Relaxed point defects in Nd5Pt2Bi (I4/mcm)

Each is one defect in a periodic cell, named by the atoms that it adds and removes. Nearby atoms may have rearranged, and its site needn't be the most stable one. Unless it was free, the lattice is the bulk crystal's, which may come from another functional.

One Nd vacancy (Bi8Nd39Pt16, net moment 2.6 μB), relaxed in r2SCAN:
63
Lattice="-8.127 -8.127 0 0 -16.2541 0 -16.2541 -16.2541 13.9367" pbc="T T T"
Pt -6.941 -21.305 0
Pt -5.178 -17.367 0
Pt -3.076 -15.068 0
Pt -7.014 -13.305 0
Nd -4.064 -12.191 0
Pt -1.113 -11.076 0
Pt -5.051 -9.313 0
Nd 0 -8.127 0
Pt -2.949 -7.014 0
Nd -4.064 -4.064 0
Pt -1.186 -3.076 0
Nd -9.313 -21.729 1.819
Nd -2.652 -17.44 1.819
Nd -6.941 -10.779 1.819
Nd -5.475 -6.941 1.819
Nd -6.859 -19.031 1.907
Nd -5.35 -14.986 1.907
Nd -9.395 -13.477 1.907
Nd -2.777 -9.395 1.907
Bi -8.127 -16.254 3.501
Bi -4.064 -12.191 3.46
Bi -4.064 -4.064 3.46
Bi -8.127 -8.127 3.579
Nd -13.438 -25.653 5.063
Nd -10.924 -23.103 5.068
Nd -6.849 -21.584 5.068
Nd -9.399 -19.071 5.063
Nd -13.457 -17.532 5.068
Nd -10.943 -14.982 5.063
Nd -6.855 -13.438 5.063
Nd -9.405 -10.924 5.068
Pt -15.125 -27.314 6.968
Pt -11.075 -25.507 6.968
Pt -13.321 -23.252 6.968
Pt -9.253 -21.433 6.968
Nd -12.191 -20.318 6.968
Pt -15.128 -19.202 6.968
Pt -11.06 -17.383 6.968
Nd -8.127 -16.254 6.968
Pt -13.306 -15.128 6.968
Pt -9.256 -13.321 6.968
Nd -12.191 -12.191 6.968
Nd -8.127 -8.127 6.968
Nd -14.976 -29.711 8.869
Nd -17.526 -27.198 8.874
Nd -13.438 -25.653 8.874
Nd -10.924 -23.103 8.869
Nd -14.982 -21.565 8.874
Nd -17.532 -19.051 8.869
Nd -13.457 -17.532 8.869
Nd -10.943 -14.982 8.874
Bi -16.254 -24.381 10.435
Bi -16.254 -16.254 10.358
Bi -20.318 -28.445 10.476
Bi -20.318 -20.318 10.476
Nd -21.604 -31.24 12.029
Nd -14.986 -27.158 12.029
Nd -19.031 -25.649 12.029
Nd -17.522 -21.604 12.029
Nd -18.906 -33.694 12.118
Nd -17.44 -29.856 12.118
Nd -21.729 -23.195 12.118
Nd -15.068 -18.906 12.118

One Pt vacancy (Bi8Nd40Pt15, net moment 3.9 μB), relaxed in r2SCAN:
63
Lattice="-8.127 -8.127 0 0 -16.2541 0 -16.2541 -16.2541 13.9367" pbc="T T T"
Pt -6.989 -21.412 0
Nd -0.045 -16.254 0
Pt -2.926 -15.117 0
Pt -6.972 -13.365 0
Nd -4.063 -12.236 0
Pt -1.094 -11.052 0
Pt -5.194 -9.258 0
Nd -0.157 -8.07 0
Pt -2.92 -6.983 0
Nd -4.006 -4.22 0
Pt -1.174 -2.909 0
Nd -9.382 -21.572 1.923
Nd -6.891 -19.082 1.913
Nd -2.803 -17.513 1.901
Nd -5.323 -14.993 1.901
Nd -9.335 -13.399 1.92
Nd -6.834 -10.898 1.896
Nd -2.819 -9.421 1.9
Nd -5.357 -6.882 1.9
Bi -8.144 -24.384 3.483
Bi -4.055 -20.301 3.463
Bi -8.11 -16.245 3.463
Bi -4.066 -12.208 3.483
Nd -13.465 -25.656 5.059
Nd -10.948 -23.139 5.074
Nd -6.854 -21.557 5.062
Nd -9.367 -19.045 5.062
Nd -13.45 -17.514 5.079
Nd -10.919 -14.982 5.064
Nd -6.846 -13.441 5.076
Nd -9.377 -10.909 5.076
Nd -16.246 -32.467 6.968
Pt -15.123 -27.314 6.968
Pt -11.068 -25.517 6.968
Nd -16.248 -24.367 6.968
Pt -13.327 -23.259 6.968
Pt -9.256 -21.447 6.968
Nd -12.149 -20.31 6.968
Pt -15.111 -19.174 6.968
Pt -11.051 -17.376 6.968
Pt -13.312 -15.115 6.968
Pt -9.254 -13.317 6.968
Nd -12.176 -12.185 6.968
Nd -14.981 -29.684 8.875
Nd -17.494 -27.172 8.875
Nd -13.465 -25.656 8.878
Nd -10.948 -23.139 8.862
Nd -14.973 -21.568 8.861
Nd -17.504 -19.036 8.861
Nd -13.45 -17.514 8.858
Nd -10.919 -14.982 8.873
Bi -20.309 -36.555 10.474
Bi -16.271 -32.511 10.454
Bi -16.237 -24.372 10.474
Bi -12.193 -20.335 10.454
Nd -19.057 -33.767 12.036
Nd -21.577 -31.247 12.036
Nd -17.509 -29.699 12.013
Nd -15.019 -27.209 12.024
Nd -19.073 -25.675 12.036
Nd -21.611 -23.136 12.036
Nd -17.462 -21.526 12.017
Nd -14.961 -19.025 12.04

One Bi vacancy (Bi7Nd40Pt16, net moment 3.6 μB), relaxed in r2SCAN:
63
Lattice="-8.127 -8.127 0 0 -16.2541 0 -16.2541 -16.2541 13.9367" pbc="T T T"
Pt -7.005 -21.471 0.038
Pt -5.19 -17.391 0.016
Pt -2.91 -15.132 0.038
Pt -6.99 -13.317 0.016
Nd -4.064 -12.191 0.031
Pt -1.137 -11.064 0.016
Pt -5.217 -9.249 0.038
Pt -2.937 -6.99 0.016
Nd -4.064 -4.064 0.031
Pt -1.122 -2.91 0.038
Nd -9.395 -21.573 1.906
Nd -6.868 -19.053 1.906
Nd -2.808 -17.522 1.906
Nd -5.329 -14.995 1.906
Nd -9.386 -13.456 1.906
Nd -6.859 -10.935 1.906
Nd -2.798 -9.386 1.906
Nd -5.319 -6.859 1.906
Bi -8.127 -16.254 3.484
Bi -4.064 -12.191 3.484
Bi -4.064 -4.064 3.484
Nd -13.456 -25.641 5.062
Nd -10.935 -23.113 5.063
Nd -6.859 -21.573 5.063
Nd -9.386 -19.053 5.062
Nd -13.446 -17.522 5.063
Nd -10.925 -14.995 5.062
Nd -6.868 -13.456 5.062
Nd -9.395 -10.935 5.063
Pt -11.037 -25.503 6.93
Pt -9.249 -21.471 6.93
Nd -12.191 -20.318 6.937
Pt -15.132 -19.164 6.93
Pt -13.344 -15.132 6.93
Nd -12.191 -12.191 6.937
Pt -15.117 -27.318 6.952
Nd -16.254 -24.381 6.972
Pt -13.317 -23.244 6.952
Pt -11.064 -17.391 6.952
Nd -16.254 -16.254 6.986
Pt -9.264 -13.317 6.952
Nd -14.987 -29.706 8.846
Nd -10.929 -23.114 8.846
Nd -17.521 -19.056 8.846
Nd -13.452 -17.521 8.846
Nd -17.519 -27.182 8.851
Nd -13.453 -25.646 8.851
Nd -14.989 -21.58 8.851
Nd -10.928 -14.989 8.851
Bi -16.254 -24.381 10.453
Bi -12.191 -20.318 10.453
Bi -16.254 -16.254 10.453
Bi -12.191 -12.191 10.453
Nd -19.056 -33.775 12.059
Nd -21.58 -31.243 12.054
Nd -17.521 -29.706 12.059
Nd -14.989 -27.182 12.054
Nd -19.055 -25.646 12.054
Nd -21.579 -23.114 12.059
Nd -17.519 -21.58 12.054
Nd -14.987 -19.056 12.059
Nd -16.254 -24.381 13.933
Nd -16.254 -16.254 13.92
